Relaxed structures from a DFT study of Os on Pt's site in free-standing monolayer 1T-PtSe2

They can include metastable forms and reference structures, such as a clean host or a free molecule. Learned potentials proposed many of the starting structures, and made any amorphous part.

A slab (OsPt63Se128, charge -1, net moment 1 μB), relaxed in r2SCAN+rVV10:
192
Lattice="29.4756 0 0 -14.7378 25.5266 0 0 0 19" pbc="T T F"
Se -1.846 13.829 8.148
Se 1.846 13.829 8.148
Se -3.69 17.02 8.15
Se 0 17.022 8.143
Se 3.69 17.02 8.149
Se -1.845 20.215 8.148
Se 1.845 20.215 8.148
Se 1.832 1.082 8.184
Se 5.522 1.07 8.178
Se 9.207 1.07 8.18
Se 12.894 1.07 8.182
Se 16.581 1.07 8.182
Se 20.269 1.07 8.18
Se 23.954 1.07 8.178
Se 27.644 1.082 8.184
Se 0 4.267 8.172
Se 3.705 4.276 8.165
Se 7.373 4.257 8.185
Se 11.055 4.256 8.195
Se 14.738 4.256 8.198
Se 18.421 4.256 8.195
Se 22.102 4.257 8.185
Se 25.77 4.276 8.165
Se 9.219 7.444 8.192
Se 12.898 7.442 8.204
Se 16.578 7.442 8.204
Se 20.257 7.444 8.192
Se -1.848 7.453 8.164
Se 1.848 7.453 8.164
Se 5.54 7.452 8.173
Se 23.936 7.452 8.173
Se -3.693 10.638 8.161
Se 0 10.64 8.154
Se 3.693 10.638 8.161
Se 7.379 10.634 8.178
Se 11.06 10.63 8.196
Se 14.738 10.628 8.203
Se 18.416 10.63 8.196
Se 22.096 10.634 8.178
Se -5.535 13.826 8.162
Se 5.535 13.826 8.162
Se 9.219 13.819 8.18
Se 12.899 13.815 8.194
Se 16.577 13.815 8.194
Se 20.257 13.819 8.18
Se -7.376 17.014 8.166
Se 7.376 17.014 8.166
Se 11.058 17.002 8.18
Se 14.738 17.001 8.19
Se 18.418 17.002 8.18
Se -9.218 20.203 8.175
Se -5.533 20.212 8.158
Se 5.533 20.212 8.157
Se 9.218 20.203 8.175
Se 12.895 20.179 8.181
Se 16.581 20.179 8.181
Se -11.064 23.396 8.185
Se -7.377 23.404 8.17
Se -3.688 23.408 8.163
Se 0 23.408 8.161
Se 3.688 23.408 8.163
Se 7.377 23.404 8.17
Se 11.064 23.396 8.185
Se 14.738 23.381 8.205
Os 0.001 0.001 9.509
Pt 3.672 0 9.503
Pt 7.358 0 9.501
Pt 11.049 0 9.5
Pt 14.738 0 9.5
Pt 18.427 0 9.5
Pt 22.117 0 9.501
Pt 25.803 0 9.503
Pt -1.844 3.209 9.491
Pt 1.844 3.209 9.491
Pt 5.521 3.194 9.503
Pt 9.207 3.19 9.514
Pt 12.894 3.189 9.519
Pt 16.582 3.189 9.519
Pt 20.268 3.19 9.514
Pt 23.954 3.194 9.503
Pt -3.688 6.395 9.495
Pt 0 6.393 9.49
Pt 3.688 6.395 9.495
Pt 7.368 6.383 9.51
Pt 11.053 6.379 9.525
Pt 14.738 6.378 9.53
Pt 18.423 6.379 9.525
Pt 22.107 6.382 9.51
Pt -5.528 9.577 9.498
Pt -1.843 9.581 9.485
Pt 1.843 9.581 9.485
Pt 5.528 9.577 9.498
Pt 9.211 9.571 9.516
Pt 12.895 9.568 9.529
Pt 16.58 9.568 9.529
Pt 20.264 9.571 9.516
Pt -7.369 12.763 9.5
Pt -3.685 12.768 9.482
Pt 0 12.77 9.475
Pt 3.685 12.768 9.482
Pt 7.369 12.763 9.5
Pt 11.053 12.759 9.518
Pt 14.738 12.757 9.525
Pt 18.422 12.759 9.518
Pt -9.21 15.949 9.502
Pt 9.21 15.949 9.502
Pt 12.895 15.946 9.516
Pt 16.58 15.946 9.516
Pt -5.527 15.956 9.484
Pt -1.842 15.958 9.471
Pt 1.842 15.958 9.471
Pt 5.527 15.956 9.484
Pt -7.369 19.144 9.491
Pt -3.685 19.148 9.476
Pt 0 19.149 9.47
Pt 3.685 19.148 9.475
Pt 7.369 19.144 9.49
Pt 11.05 19.132 9.506
Pt 14.738 19.134 9.513
Pt 18.426 19.132 9.506
Pt -9.216 22.333 9.5
Pt -5.531 22.337 9.487
Pt -1.844 22.338 9.482
Pt 1.844 22.338 9.481
Pt 5.531 22.337 9.487
Pt 9.216 22.333 9.5
Pt 12.894 22.318 9.514
Pt 16.582 22.318 9.514
Se 3.674 2.131 10.819
Se 7.361 2.123 10.832
Se 11.05 2.119 10.838
Se 14.738 2.118 10.839
Se 18.426 2.119 10.838
Se 22.114 2.123 10.832
Se 25.801 2.131 10.819
Se 0 2.151 10.804
Se -1.843 5.349 10.822
Se 1.843 5.349 10.822
Se 5.52 5.324 10.827
Se 9.205 5.315 10.843
Se 20.27 5.315 10.843
Se 23.956 5.324 10.827
Se -3.68 8.525 10.82
Se 0 8.527 10.812
Se 3.68 8.525 10.821
Se 7.362 8.513 10.834
Se 22.114 8.513 10.834
Se -5.519 11.708 10.82
Se -1.839 11.712 10.806
Se 1.839 11.712 10.806
Se 5.519 11.708 10.82
Se 9.203 11.701 10.838
Se 20.273 11.701 10.838
Se -7.358 14.892 10.822
Se -3.678 14.897 10.804
Se 0 14.899 10.797
Se 3.678 14.897 10.804
Se 7.359 14.892 10.822
Se 11.045 14.888 10.839
Se 14.738 14.887 10.846
Se 18.431 14.888 10.839
Se -9.197 18.074 10.828
Se -5.519 18.082 10.808
Se -1.84 18.084 10.797
Se 1.84 18.084 10.796
Se 5.519 18.082 10.808
Se 9.197 18.074 10.828
Se 12.889 18.074 10.837
Se 16.586 18.073 10.837
Se -11.032 21.25 10.838
Se 11.032 21.25 10.838
Se -7.364 21.269 10.817
Se -3.683 21.27 10.806
Se 0 21.27 10.802
Se 3.683 21.27 10.806
Se 7.364 21.269 10.817
Se 14.738 21.259 10.832
Se -12.902 24.442 10.824
Se 12.902 24.442 10.824
Se -9.215 24.457 10.825
Se -5.53 24.457 10.821
Se -1.843 24.456 10.819
Se 1.844 24.456 10.819
Se 5.53 24.457 10.821
Se 9.215 24.457 10.825
Se 12.893 5.311 10.852
Se 16.582 5.311 10.852
Se 11.048 8.507 10.851
Se 14.738 8.505 10.857
Se 18.427 8.507 10.85
Se 12.892 11.698 10.852
Se 16.584 11.698 10.852

A slab (OsPt24Se50, charge -2), relaxed in rev-vdW-DF2:
75
Lattice="18.5935 0 0 -9.2967 16.1024 0 0 0 19" pbc="T T F"
Se 0 10.735 8.144
Se 1.855 1.071 8.207
Se 5.603 1.093 8.175
Se 9.297 1.093 8.176
Se 12.991 1.093 8.174
Se 16.74 1.071 8.207
Se 0 4.286 8.173
Se 3.747 4.305 8.176
Se 7.445 4.299 8.198
Se 11.148 4.299 8.198
Se 14.846 4.305 8.175
Se -1.869 7.507 8.158
Se 1.869 7.507 8.158
Se 5.594 7.505 8.177
Se 9.296 7.506 8.198
Se 12.999 7.505 8.176
Se -3.73 10.73 8.157
Se 3.73 10.73 8.157
Se 7.442 10.705 8.175
Se 11.151 10.705 8.174
Se -5.585 13.96 8.173
Se -1.861 13.967 8.157
Se 1.861 13.967 8.157
Se 5.585 13.96 8.172
Se 9.297 13.963 8.207
Os 0.001 0.001 9.507
Pt 3.729 0 9.502
Pt 7.445 0 9.5
Pt 11.149 0 9.5
Pt 14.865 0 9.501
Pt -1.864 3.229 9.502
Pt 1.865 3.229 9.502
Pt 5.576 3.219 9.518
Pt 9.297 3.221 9.524
Pt 13.017 3.219 9.517
Pt -3.723 6.447 9.5
Pt 0 6.439 9.484
Pt 3.722 6.447 9.5
Pt 7.438 6.441 9.524
Pt 11.155 6.441 9.524
Pt -5.575 9.655 9.5
Pt -1.859 9.662 9.476
Pt 1.859 9.662 9.476
Pt 5.574 9.655 9.5
Pt 9.297 9.664 9.517
Pt -7.432 12.874 9.501
Pt -3.72 12.883 9.483
Pt 0 12.881 9.476
Pt 3.721 12.883 9.483
Pt 7.433 12.874 9.501
Se 0 2.145 10.8
Se 3.713 2.143 10.831
Se 7.437 2.135 10.843
Se 11.157 2.135 10.842
Se 14.881 2.143 10.83
Se -1.856 5.4 10.827
Se 1.855 5.4 10.827
Se 5.567 5.372 10.843
Se 13.026 5.372 10.843
Se -3.703 8.598 10.823
Se 0 8.597 10.802
Se 3.702 8.598 10.823
Se 7.428 8.596 10.843
Se 11.166 8.595 10.843
Se -5.549 11.796 10.826
Se -1.851 11.804 10.802
Se 1.852 11.804 10.802
Se 5.549 11.797 10.826
Se 9.297 11.817 10.829
Se -7.439 15.03 10.799
Se -3.692 15.009 10.827
Se 0.001 15.01 10.823
Se 3.693 15.01 10.826
Se 7.44 15.031 10.799
Se 9.297 5.368 10.856

A slab (OsPt63Se128, charge -2), relaxed in r2SCAN+rVV10:
192
Lattice="29.4756 0 0 -14.7378 25.5266 0 0 0 19" pbc="T T F"
Se -3.701 10.628 8.146
Se 0 10.627 8.129
Se 3.701 10.628 8.145
Se -5.543 13.817 8.144
Se -1.85 13.819 8.111
Se 1.849 13.819 8.111
Se 5.543 13.817 8.143
Se -7.384 17.007 8.147
Se -3.694 17.015 8.112
Se 0 17.017 8.097
Se 3.694 17.015 8.11
Se 7.384 17.007 8.145
Se -5.534 20.212 8.129
Se -1.845 20.218 8.111
Se 1.845 20.218 8.11
Se 5.534 20.212 8.128
Se -3.683 23.417 8.145
Se 0 23.418 8.142
Se 3.683 23.417 8.145
Se 1.846 1.065 8.205
Se 5.558 1.084 8.174
Se 9.224 1.084 8.183
Se 12.899 1.085 8.187
Se 16.576 1.085 8.187
Se 20.251 1.084 8.182
Se 23.918 1.084 8.174
Se 27.63 1.066 8.204
Se 0 4.253 8.174
Se 3.718 4.271 8.174
Se 7.386 4.264 8.203
Se 11.063 4.268 8.221
Se 14.738 4.27 8.228
Se 18.413 4.268 8.221
Se 22.09 4.264 8.203
Se 25.758 4.272 8.174
Se -1.853 7.44 8.157
Se 1.853 7.44 8.157
Se 5.551 7.447 8.183
Se 9.228 7.447 8.221
Se 12.902 7.449 8.246
Se 16.574 7.449 8.246
Se 20.248 7.447 8.222
Se 23.925 7.447 8.183
Se 7.389 10.629 8.187
Se 11.066 10.629 8.229
Se 14.738 10.63 8.247
Se 18.409 10.629 8.23
Se 22.086 10.629 8.189
Se 9.228 13.813 8.188
Se 12.903 13.813 8.222
Se 16.573 13.813 8.223
Se 20.248 13.813 8.189
Se 11.064 16.997 8.183
Se 14.738 16.999 8.205
Se 18.412 16.997 8.185
Se -9.221 20.201 8.158
Se 9.221 20.202 8.157
Se 12.898 20.171 8.175
Se 16.578 20.171 8.175
Se -11.055 23.4 8.174
Se -7.368 23.411 8.157
Se 7.368 23.411 8.156
Se 11.055 23.4 8.174
Se 14.738 23.396 8.205
Pt 0 12.764 9.439
Pt -1.842 15.954 9.428
Pt 1.842 15.954 9.427
Pt -3.683 19.144 9.439
Pt 0 19.144 9.427
Pt 3.683 19.144 9.438
Os 0 0 9.496
Pt 3.696 0 9.498
Pt 7.38 0 9.499
Pt 11.057 0 9.499
Pt 14.738 0 9.499
Pt 18.419 0 9.499
Pt 22.096 0 9.498
Pt 25.779 0 9.498
Pt -1.848 3.201 9.498
Pt 1.848 3.201 9.498
Pt 5.527 3.191 9.515
Pt 9.214 3.192 9.532
Pt 12.896 3.191 9.542
Pt 16.579 3.191 9.542
Pt 20.262 3.192 9.532
Pt 23.948 3.191 9.515
Pt -3.69 6.391 9.499
Pt 0 6.382 9.482
Pt 3.69 6.391 9.499
Pt 7.371 6.384 9.532
Pt 22.104 6.384 9.533
Pt -5.529 9.576 9.5
Pt -1.843 9.575 9.467
Pt 1.843 9.575 9.466
Pt 5.529 9.576 9.499
Pt 9.212 9.573 9.542
Pt 20.264 9.573 9.543
Pt -7.369 12.763 9.501
Pt -3.684 12.763 9.458
Pt 3.685 12.764 9.457
Pt 7.369 12.763 9.5
Pt 11.053 12.763 9.543
Pt 18.422 12.763 9.544
Pt -9.209 15.951 9.501
Pt -5.526 15.954 9.458
Pt 5.526 15.954 9.456
Pt 9.209 15.951 9.5
Pt 12.895 15.952 9.533
Pt 16.581 15.952 9.534
Pt -11.048 19.136 9.5
Pt -7.367 19.143 9.468
Pt 7.367 19.143 9.466
Pt 11.048 19.136 9.499
Pt 14.738 19.145 9.517
Pt -12.89 22.326 9.499
Pt -9.21 22.336 9.483
Pt -5.524 22.335 9.467
Pt -1.842 22.335 9.456
Pt 1.842 22.335 9.456
Pt 5.524 22.335 9.466
Pt 9.21 22.336 9.481
Pt 12.89 22.326 9.499
Pt 11.055 6.383 9.561
Pt 14.738 6.382 9.572
Pt 18.421 6.383 9.561
Pt 12.896 9.573 9.572
Pt 16.58 9.573 9.573
Pt 14.738 12.763 9.562
Se 0 2.131 10.791
Se 3.683 2.126 10.823
Se 7.37 2.115 10.841
Se 22.106 2.115 10.841
Se 25.793 2.126 10.823
Se 5.517 5.325 10.841
Se 23.959 5.324 10.841
Se -1.84 5.355 10.823
Se 1.84 5.355 10.823
Se -3.674 8.53 10.816
Se 0 8.527 10.795
Se 3.674 8.53 10.815
Se -5.51 11.713 10.813
Se -1.835 11.714 10.778
Se 1.835 11.714 10.777
Se 5.51 11.713 10.811
Se -7.349 14.898 10.813
Se -3.671 14.897 10.772
Se 0 14.897 10.754
Se 3.672 14.898 10.77
Se 7.349 14.898 10.811
Se -9.187 18.08 10.817
Se -5.51 18.08 10.779
Se -1.836 18.078 10.754
Se 1.836 18.078 10.753
Se 5.511 18.08 10.777
Se 9.187 18.08 10.816
Se 12.884 18.087 10.842
Se 16.591 18.087 10.843
Se -11.02 21.256 10.824
Se -7.353 21.263 10.796
Se -3.675 21.259 10.778
Se 0 21.257 10.77
Se 3.675 21.259 10.777
Se 7.353 21.263 10.794
Se 11.02 21.256 10.823
Se 14.738 21.275 10.824
Se -9.18 24.443 10.824
Se -5.514 24.443 10.815
Se -1.838 24.442 10.811
Se 1.838 24.442 10.811
Se 5.514 24.443 10.815
Se 9.18 24.443 10.823
Se -12.893 24.462 10.792
Se 12.893 24.462 10.791
Se 11.055 2.109 10.853
Se 14.738 2.108 10.855
Se 18.421 2.109 10.853
Se 9.204 5.314 10.87
Se 12.893 5.308 10.888
Se 16.583 5.308 10.888
Se 20.272 5.314 10.87
Se 7.354 8.519 10.853
Se 11.043 8.511 10.889
Se 14.738 8.509 10.903
Se 18.432 8.511 10.889
Se 22.121 8.519 10.854
Se 9.195 11.709 10.856
Se 12.888 11.707 10.889
Se 16.587 11.707 10.89
Se 20.281 11.709 10.858
Se 11.037 14.899 10.854
Se 14.738 14.9 10.872
Se 18.438 14.899 10.855
